Relaxed structures from a DFT study of one Li atom on free-standing monolayer 1H-MoS2 with one S vacancy in the upper face

They can include metastable forms and reference structures, such as a clean host or a free molecule. Learned potentials proposed many of the starting structures, and made any amorphous part.

A slab (LiMo27S53, net moment 1 μB), relaxed in r2SCAN+rVV10:
81
Lattice="14.2758 8.2421 0 -14.2758 8.2421 0 0 0 17" pbc="T T F"
S -0.001 0.022 6.505
S -1.594 2.81 6.541
S 1.617 13.733 6.541
S 1.603 2.75 6.589
S -4.758 2.776 6.621
S 4.761 2.772 6.643
S -9.496 5.517 6.612
S -6.336 5.526 6.633
S -3.173 5.535 6.622
S 0.011 5.536 6.612
S 3.182 5.508 6.64
S 6.348 5.516 6.647
S 9.516 5.516 6.625
S -11.113 8.29 6.589
S -7.934 8.277 6.64
S -4.759 8.277 6.645
S -1.584 8.276 6.632
S 1.598 8.267 6.633
S 4.769 8.259 6.645
S 7.938 8.269 6.634
S 11.09 8.267 6.564
S -6.344 11.016 6.647
S -3.166 11.016 6.634
S 0.005 11.01 6.621
S 3.187 11.003 6.622
S 6.356 11.008 6.633
S -1.591 13.747 6.564
Mo -1.548 0.975 8.037
Mo 0.05 14.69 8.037
Mo 1.517 0.898 8.11
Mo 0.003 3.671 8.133
Mo -11.115 6.443 8.133
Mo 11.132 6.449 8.14
Mo -6.336 3.691 8.186
Mo -3.157 3.688 8.16
Mo 3.163 3.666 8.188
Mo 6.345 3.686 8.205
Mo -7.93 6.439 8.185
Mo -4.752 6.439 8.192
Mo -1.58 6.436 8.178
Mo 1.592 6.431 8.185
Mo 4.762 6.428 8.203
Mo 7.944 6.438 8.192
Mo -9.539 9.182 8.188
Mo -6.348 9.186 8.203
Mo -3.165 9.191 8.196
Mo 0.009 9.186 8.185
Mo 3.181 9.184 8.192
Mo 6.358 9.182 8.196
Mo 9.542 9.188 8.171
Mo -4.748 11.936 8.192
Mo -1.567 11.945 8.17
Mo 1.596 11.94 8.16
Mo 4.764 11.932 8.178
S -1.536 2.717 9.683
S 1.524 2.693 9.699
S -4.735 2.774 9.728
S -9.537 5.534 9.717
S -6.342 5.522 9.744
S -3.156 5.507 9.735
S 0.004 5.492 9.717
S 3.162 5.5 9.748
S 9.557 5.54 9.727
S -11.201 8.249 9.699
S -7.951 8.265 9.748
S -1.575 8.265 9.743
S 1.591 8.265 9.744
S 7.963 8.273 9.743
S 11.219 8.285 9.681
S -3.149 11.036 9.743
S 0.015 11.031 9.727
S 3.171 11.031 9.735
S 6.35 11.022 9.743
S -1.511 13.849 9.681
S 1.565 13.83 9.683
S 4.745 2.762 9.752
S 6.356 5.522 9.757
S -4.753 8.27 9.753
S 4.766 8.267 9.753
S -6.335 11.02 9.757
Li 13.675 7.922 10.495

A slab (LiMo27S53, net moment 1 μB), relaxed in r2SCAN+rVV10:
81
Lattice="14.2758 8.2421 0 -14.2758 8.2421 0 0 0 17" pbc="T T F"
Li 12.672 9.16 6.147
S -1.601 2.804 7.634
S 1.601 13.7 7.645
S 0.012 16.464 7.609
S 1.608 2.736 7.669
S -4.775 2.758 7.707
S -9.508 5.49 7.711
S -6.349 5.503 7.729
S -3.185 5.517 7.718
S 0.01 5.519 7.708
S 3.18 5.493 7.731
S 6.343 5.49 7.742
S -7.937 8.248 7.734
S -4.768 8.249 7.742
S -1.59 8.248 7.731
S 1.594 8.246 7.732
S 4.759 8.236 7.742
S 7.918 8.238 7.725
S 11.067 8.225 7.65
S -11.104 8.259 7.675
S -9.513 10.989 7.734
S -6.352 10.984 7.743
S -3.179 10.981 7.726
S 0.003 10.978 7.717
S 3.179 10.977 7.724
S 6.341 10.984 7.729
S -4.77 13.72 7.718
S -1.591 13.71 7.655
Mo -1.553 0.95 9.135
Mo 0.039 14.656 9.143
Mo 1.531 0.882 9.186
Mo 0.007 3.648 9.221
Mo -3.173 3.664 9.247
Mo 9.526 9.166 9.249
Mo -3.146 14.65 9.23
Mo 3.149 14.66 9.23
Mo 3.162 3.646 9.272
Mo -6.346 3.665 9.277
Mo 6.34 3.66 9.299
Mo -7.94 6.413 9.282
Mo -4.762 6.413 9.289
Mo -1.586 6.408 9.275
Mo 1.589 6.409 9.281
Mo 4.758 6.404 9.298
Mo 7.939 6.41 9.285
Mo -9.542 9.156 9.278
Mo -6.356 9.157 9.3
Mo -3.173 9.161 9.292
Mo 0.002 9.158 9.284
Mo 3.174 9.159 9.293
Mo 6.349 9.156 9.291
Mo -4.757 11.904 9.286
Mo -1.579 11.913 9.257
Mo 1.588 11.913 9.261
Mo 4.755 11.907 9.278
S 11.21 8.259 10.749
S -4.74 2.741 10.816
S -1.54 2.688 10.768
S 1.526 2.666 10.783
S 4.736 2.736 10.842
S -6.353 5.493 10.841
S -3.165 5.476 10.829
S 0.001 5.462 10.811
S 3.159 5.473 10.842
S -11.211 8.229 10.791
S -7.962 8.239 10.845
S -1.582 8.236 10.84
S 1.584 8.239 10.844
S 7.962 8.248 10.833
S -3.156 11.008 10.838
S 0.002 11.008 10.824
S 3.163 11.007 10.837
S 6.345 10.996 10.839
S -4.72 13.753 10.82
S -1.52 13.81 10.764
S 1.552 13.807 10.786
S 4.725 13.752 10.816
S 6.353 5.496 10.851
S -4.761 8.242 10.851
S 4.762 8.242 10.852
S -6.343 10.992 10.853

A slab (LiMo27S53, net moment 1 μB), relaxed in r2SCAN+rVV10:
81
Lattice="14.2758 8.2421 0 -14.2758 8.2421 0 0 0 17" pbc="T T F"
Li 12.668 7.314 6.132
S 0.009 0.006 7.619
S 1.605 2.742 7.69
S -4.772 2.764 7.728
S -1.603 2.784 7.656
S -9.501 5.491 7.727
S -6.344 5.502 7.748
S -3.179 5.508 7.738
S 0.004 5.511 7.727
S 9.501 5.486 7.73
S -1.59 8.243 7.746
S 1.592 8.24 7.749
S 7.912 8.241 7.738
S -11.099 8.262 7.69
S 11.073 8.254 7.664
S -3.183 10.974 7.738
S 0.008 10.971 7.729
S 3.18 10.977 7.739
S 6.343 10.986 7.746
S -1.592 13.706 7.665
S 1.61 13.705 7.656
S 4.76 2.749 7.751
S 3.176 5.49 7.75
S 6.337 5.49 7.758
S -7.933 8.248 7.75
S -4.766 8.244 7.758
S 4.755 8.235 7.758
S -6.353 10.985 7.757
Mo 1.533 0.885 9.199
Mo -1.549 0.956 9.154
Mo -0.002 3.644 9.244
Mo 11.118 6.42 9.243
Mo 0.054 14.666 9.155
Mo 3.155 14.661 9.244
Mo 3.161 3.646 9.293
Mo -6.345 3.666 9.297
Mo -3.164 3.659 9.272
Mo 6.34 3.66 9.314
Mo -7.936 6.413 9.299
Mo -4.759 6.41 9.308
Mo -1.586 6.407 9.294
Mo 1.586 6.405 9.3
Mo 4.754 6.404 9.315
Mo 7.934 6.413 9.298
Mo -9.538 9.156 9.293
Mo -6.353 9.157 9.315
Mo -3.173 9.16 9.306
Mo 0.002 9.157 9.298
Mo 3.171 9.159 9.309
Mo 6.345 9.157 9.306
Mo 9.52 9.166 9.263
Mo -4.755 11.908 9.298
Mo -1.578 11.904 9.263
Mo 1.587 11.915 9.273
Mo 4.755 11.908 9.294
S -4.743 2.738 10.835
S -1.538 2.683 10.798
S 1.525 2.662 10.803
S -9.548 5.511 10.832
S -0.001 5.46 10.832
S 9.554 5.516 10.832
S -11.208 8.232 10.803
S 7.958 8.25 10.848
S 11.202 8.263 10.763
S -3.153 11.01 10.848
S -0.001 11.009 10.835
S -1.519 13.813 10.762
S 1.555 13.811 10.799
S 4.738 2.736 10.86
S -6.35 5.493 10.86
S -3.162 5.475 10.851
S 3.157 5.473 10.862
S 6.351 5.497 10.867
S -7.958 8.24 10.861
S -4.758 8.242 10.867
S -1.583 8.238 10.857
S 1.582 8.239 10.86
S 4.758 8.243 10.868
S -6.34 10.995 10.867
S 3.16 11.009 10.851
S 6.342 10.996 10.856

A slab (LiMo27S53, net moment 1 μB), relaxed in r2SCAN+rVV10:
81
Lattice="14.2758 8.2421 0 -14.2758 8.2421 0 0 0 17" pbc="T T F"
Li -0.004 1.825 6.128
S -1.62 2.791 7.646
S -0.016 16.454 7.618
S 1.609 2.736 7.688
S -6.348 5.503 7.746
S -3.189 5.523 7.733
S 0.002 5.519 7.724
S 3.182 5.498 7.747
S 7.925 8.237 7.743
S 11.075 8.233 7.67
S -11.105 8.251 7.688
S -9.506 10.989 7.748
S -3.177 10.988 7.748
S 0 10.979 7.738
S 3.179 10.974 7.742
S 6.344 10.981 7.747
S 9.496 10.994 7.726
S -4.765 13.729 7.738
S -1.59 13.715 7.683
S 1.601 13.695 7.661
S 4.772 13.726 7.725
S 6.345 5.492 7.759
S -7.937 8.249 7.751
S 1.591 8.245 7.751
S 4.762 8.236 7.76
S -4.768 8.255 7.76
S -1.592 8.254 7.75
S -6.348 10.989 7.761
Mo -1.571 0.939 9.146
Mo -0.007 3.651 9.238
Mo -12.746 9.096 9.201
Mo 0.053 14.663 9.163
Mo 3.153 14.653 9.243
Mo 3.169 3.649 9.282
Mo -6.346 3.665 9.295
Mo -3.177 3.669 9.26
Mo 6.341 3.66 9.315
Mo -7.94 6.412 9.298
Mo -4.764 6.416 9.305
Mo -1.59 6.411 9.291
Mo 1.586 6.405 9.297
Mo 4.758 6.404 9.315
Mo 7.939 6.411 9.305
Mo -9.545 9.155 9.292
Mo -6.357 9.161 9.317
Mo -3.174 9.166 9.313
Mo 0.001 9.159 9.304
Mo 3.175 9.156 9.311
Mo 6.351 9.155 9.31
Mo 9.532 9.16 9.272
Mo -4.755 11.91 9.308
Mo -1.577 11.916 9.282
Mo 1.589 11.911 9.279
Mo 4.757 11.903 9.295
Mo -3.148 14.664 9.254
S -4.74 2.745 10.833
S -1.552 2.688 10.779
S 1.524 2.657 10.785
S -3.169 5.477 10.845
S -0.004 5.46 10.827
S 9.555 5.516 10.843
S -11.213 8.219 10.807
S 11.209 8.262 10.779
S 0.004 11.008 10.846
S 4.728 13.749 10.832
S -1.512 13.82 10.783
S 1.558 13.805 10.804
S 4.734 2.737 10.856
S -6.353 5.495 10.857
S 3.159 5.469 10.857
S 6.352 5.495 10.869
S -7.964 8.24 10.86
S -4.763 8.245 10.869
S -1.585 8.238 10.86
S 1.584 8.236 10.862
S 4.763 8.24 10.87
S 7.963 8.247 10.854
S -6.344 10.995 10.872
S -3.156 11.013 10.86
S 3.165 11.004 10.855
S 6.346 10.994 10.858
